Relaxed structures: R32 Ni3S2(10-11) on R32 Ni3Se2(10-11)

1 cell of Ni3S2(10-11) on 1 of Ni3Se2(10-11), with [1-10-1] along [1-10-1]; the film is strained by +4.3% and +4.1% in the plane and −4.0% along its normal. The learned potential PET-MAD placed the film on the substrate, for up to three pairs of terminations. DFT then relaxed up to 6 Å on each side of the interface, with the rest of the substrate held and the rest of the film rigid, and the same atoms of each slab alone.

The interface (18 Ni, 6 S and 6 Se atoms), relaxed in r2SCAN+rVV10:
30
Lattice="4.1899 0 0 -0.0483 4.1897 0 0 0 35.84" pbc="T T F"
Se 0.953 0.864 6.794
Ni 0.007 2.937 7.104
Ni 3.053 0.894 7.941
Ni 0.927 4.16 9.034
Se 2.983 3.002 9.059
Se 1.015 1.037 11.084
Ni 4.098 3.101 11.112
Ni 3.093 0.988 12.154
Se 3.034 3.072 13.236
Ni 0.948 4.151 13.184
Se 1.047 1.048 15.262
Ni 4.133 3.121 15.307
Ni 3.133 1.006 16.338
Ni 1.04 0.012 17.399
Se 3.062 3.085 17.406
S 1.025 0.933 19.437
Ni 0.058 3.04 19.431
Ni 3.158 0.917 20.393
S 3.14 3.001 21.338
Ni 1.105 1.976 21.404
Ni -0.035 3.093 23.301
S 1.004 0.952 23.356
Ni 3.125 0.964 24.295
S 3.064 3.044 25.2
Ni 1.039 2.016 25.285
Ni 4.084 3.161 27.115
S 0.993 0.995 27.232
Ni 3.144 1.01 28.191
Ni 1.104 2.245 28.992
S 3.162 3.041 29.116

The strained slab of R32 Ni3S2(10-11) alone (9 Ni and 6 S atoms), relaxed in r2SCAN+rVV10:
15
Lattice="4.1899 0 0 -0.0483 4.1897 0 0 0 23.04" pbc="T T F"
S 0.985 1.02 6.659
Ni 0.137 3.135 6.801
Ni 3.136 0.967 7.6
S 3.095 3.015 8.559
Ni 1.102 1.939 8.672
Ni 4.121 3.075 10.521
S 0.971 0.922 10.597
Ni 3.088 0.947 11.519
S 3.028 3.027 12.424
Ni 1.002 1.999 12.509
Ni 4.047 3.144 14.34
S 0.956 0.978 14.456
Ni 3.107 0.993 15.415
Ni 1.068 2.228 16.216
S 3.125 3.024 16.341
